Relaxed structures: KSnS3

In KSnS3, a fraction x of the S atoms was replaced by Se. Every composition used one cell of 10 atoms with 6 of these sites, and the atoms and the lattice relaxed.

KSnS3 (P-1), relaxed in r2SCAN+D3(BJ) (our DFT code):
{"group": "P-1", "cell": {"a": 6.275, "b": 6.61, "c": 7.617, "alpha": 66.4, "beta": 69.84, "gamma": 68.94}, "sites": [["K", "2i", 0.1774, 0.1156, 0.6383], ["S", "2i", 0.1891, 0.6332, 0.0535], ["S", "2i", 0.3187, 0.0232, 0.2246], ["S", "2i", 0.361, 0.5654, 0.603], ["Sn", "2i", 0.4675, 0.3033, 0.9229]]}

KSnS3 (P-1), relaxed in LDA (CP2K):
{"group": "P-1", "cell": {"a": 6.149, "b": 6.532, "c": 7.555, "alpha": 65.59, "beta": 68.64, "gamma": 69.02}, "sites": [["K", "2i", 0.1856, 0.1204, 0.637], ["S", "2i", 0.1834, 0.6385, 0.0502], ["S", "2i", 0.31, 0.0191, 0.2302], ["S", "2i", 0.3654, 0.5734, 0.6043], ["Sn", "2i", 0.4676, 0.3034, 0.9242]]}

KSnSeS2 (P1), relaxed in PBEsol (our DFT code):
10
Lattice="2.1472 -6.3907 -0.0347 -6.7533 -0.0615 0.0146 1.1864 3.9804 -6.5823" pbc="T T T"
S 0.421 1.678 -6.264
Sn -1.918 2.262 -6.099
Se 0.56 -1.742 -4.977
K -2.999 -2.457 -4.23
S -2.965 1.256 -4.068
S -0.389 -3.746 -2.581
K -0.444 -0.213 -2.212
S -3.896 -0.617 -1.553
Sn -1.497 -4.666 -0.557
Se -3.971 -4.114 -0.471

KSnSeS2 (P1), relaxed in r2SCAN+D3(BJ) (our DFT code):
10
Lattice="2.1806 -6.3819 0.043 -6.5485 0.0448 -0.1221 0.9567 3.9708 -6.7179" pbc="T T T"
S 0.29 1.743 -6.41
Sn -2.055 2.304 -6.277
Se 0.424 -1.667 -5.121
K -3.012 -2.395 -4.281
S -3.057 1.324 -4.199
S -0.276 -3.723 -2.657
K -0.432 -0.202 -2.312
S -3.766 -0.573 -1.611
Sn -1.351 -4.588 -0.582
Se -3.821 -4.054 -0.535

KSnSeS2 (P1), relaxed in LDA (CP2K):
10
Lattice="2.1375 -6.327 -0.0302 -6.5143 0.0104 0.0216 1.1104 3.9208 -6.5035" pbc="T T T"
S 0.438 1.703 -6.174
Sn -1.884 2.257 -6.023
Se 0.577 -1.699 -4.9
K -2.851 -2.413 -4.131
S -2.905 1.254 -4.01
S -0.287 -3.681 -2.549
K -0.44 -0.205 -2.211
S -3.771 -0.579 -1.542
Sn -1.381 -4.577 -0.542
Se -3.828 -4.04 -0.478

KSnSe2S (P-1), unstable to distortion according to a learned potential, relaxed in PBEsol (our DFT code):
{"group": "P-1", "cell": {"a": 6.841, "b": 6.895, "c": 7.817, "alpha": 115.8, "beta": 99.7, "gamma": 107.18}, "sites": [["K", "2i", 0.2058, 0.2261, 0.3475], ["S", "2i", 0.3942, 0.8245, 0.3856], ["Se", "2i", 0.1914, 0.3277, 0.94], ["Se", "2i", 0.2883, 0.7494, 0.7522], ["Sn", "2i", 0.4859, 0.7806, 0.0791]]}

KSnSe2S (P-1), unstable to distortion according to a learned potential, relaxed in r2SCAN+D3(BJ) (our DFT code):
{"group": "P-1", "cell": {"a": 6.738, "b": 6.895, "c": 7.867, "alpha": 64.14, "beta": 65.58, "gamma": 71.56}, "sites": [["K", "2i", 0.2056, 0.122, 0.6465], ["S", "2i", 0.3886, 0.561, 0.6127], ["Se", "2i", 0.1883, 0.62, 0.0595], ["Se", "2i", 0.2901, 0.0117, 0.2412], ["Sn", "2i", 0.4821, 0.3003, 0.9199]]}

KSnSe2S (P-1), unstable to distortion according to a learned potential, relaxed in HSE06 (our DFT code) (doubtful: it relaxed to a cell whose proportions differ from the given one's by over 8%):
{"group": "P-1", "cell": {"a": 7.0, "b": 7.511, "c": 7.718, "alpha": 103.21, "beta": 113.79, "gamma": 108.55}, "sites": [["K", "2i", 0.2321, 0.1945, 0.3535], ["S", "2i", 0.1772, 0.5911, 0.6177], ["Se", "2i", 0.2471, 0.7251, 0.2438], ["Se", "2i", 0.3204, 0.2171, 0.9323], ["Sn", "2i", 0.2153, 0.5074, 0.9187]]}

KSnSe2S (P-1), unstable to distortion according to a learned potential, relaxed in LDA (CP2K):
{"group": "P-1", "cell": {"a": 6.672, "b": 6.827, "c": 7.696, "alpha": 100.84, "beta": 114.97, "gamma": 107.86}, "sites": [["K", "2i", 0.1384, 0.121, 0.3493], ["S", "2i", 0.0062, 0.4369, 0.6157], ["Se", "2i", 0.2474, 0.3837, 0.0634], ["Se", "2i", 0.4669, 0.004, 0.7482], ["Sn", "2i", 0.4063, 0.7016, 0.9207]]}

K2Sn2Se5S (P1), relaxed in PBEsol (our DFT code):
10
Lattice="2.182 -6.5688 -0.0691 -6.8992 -0.0777 0.0757 1.2724 4.0811 -6.6772" pbc="T T T"
Se 0.584 1.686 -6.279
Sn -1.886 2.255 -6.13
Se 0.594 -1.879 -5.049
K -2.991 -2.415 -4.403
S -2.973 1.283 -4.129
Se -0.403 -3.771 -2.545
K -0.49 -0.095 -2.315
Se -4.056 -0.73 -1.598
Sn -1.574 -4.887 -0.518
Se -4.028 -4.274 -0.388

K2Sn2Se5S (P1), relaxed in r2SCAN+D3(BJ) (our DFT code):
10
Lattice="2.2337 -6.5415 -0.0012 -6.7443 0.0307 -0.0292 1.0789 4.0592 -6.8269" pbc="T T T"
Se 0.459 1.746 -6.421
Sn -2.011 2.286 -6.302
Se 0.506 -1.798 -5.204
K -2.977 -2.318 -4.473
S -3.057 1.339 -4.254
Se -0.317 -3.727 -2.624
K -0.477 -0.077 -2.428
Se -3.948 -0.69 -1.639
Sn -1.437 -4.793 -0.533
Se -3.898 -4.225 -0.408

K2Sn2Se5S (P1), relaxed in LDA (CP2K):
10
Lattice="2.1804 -6.5051 -0.0839 -6.7375 -0.0241 0.1386 1.2741 4.0262 -6.5606" pbc="T T T"
Se 0.646 1.694 -6.131
Sn -1.798 2.247 -5.991
Se 0.679 -1.841 -4.931
K -2.832 -2.347 -4.281
S -2.895 1.28 -4.031
Se -0.332 -3.693 -2.468
K -0.484 -0.099 -2.277
Se -3.97 -0.707 -1.56
Sn -1.501 -4.825 -0.496
Se -3.928 -4.224 -0.362

KSnSe3 (P-1), relaxed in PBEsol (our DFT code):
{"group": "P-1", "cell": {"a": 6.926, "b": 6.954, "c": 7.979, "alpha": 100.17, "beta": 114.76, "gamma": 108.01}, "sites": [["K", "2i", 0.1384, 0.11, 0.3403], ["Se", "2i", 0.0104, 0.4276, 0.6293], ["Se", "2i", 0.2524, 0.3822, 0.0627], ["Se", "2i", 0.464, 0.0059, 0.7541], ["Sn", "2i", 0.4151, 0.7064, 0.9267]]}

KSnSe3 (P-1), relaxed in r2SCAN+D3(BJ) (our DFT code):
{"group": "P-1", "cell": {"a": 6.721, "b": 6.937, "c": 8.08, "alpha": 65.02, "beta": 66.28, "gamma": 70.37}, "sites": [["K", "2i", 0.1994, 0.1157, 0.6482], ["Se", "2i", 0.1852, 0.6299, 0.0571], ["Se", "2i", 0.2979, 0.0174, 0.235], ["Se", "2i", 0.3713, 0.5745, 0.6225], ["Sn", "2i", 0.4801, 0.2974, 0.9259]]}

KSnSe3 (P-1), relaxed in LDA (CP2K):
{"group": "P-1", "cell": {"a": 6.786, "b": 6.9, "c": 7.729, "alpha": 100.5, "beta": 113.5, "gamma": 108.63}, "sites": [["K", "2i", 0.133, 0.1071, 0.3407], ["Se", "2i", 0.0099, 0.4256, 0.6326], ["Se", "2i", 0.2499, 0.3795, 0.0678], ["Se", "2i", 0.468, 0.007, 0.7493], ["Sn", "2i", 0.4165, 0.7075, 0.9257]]}
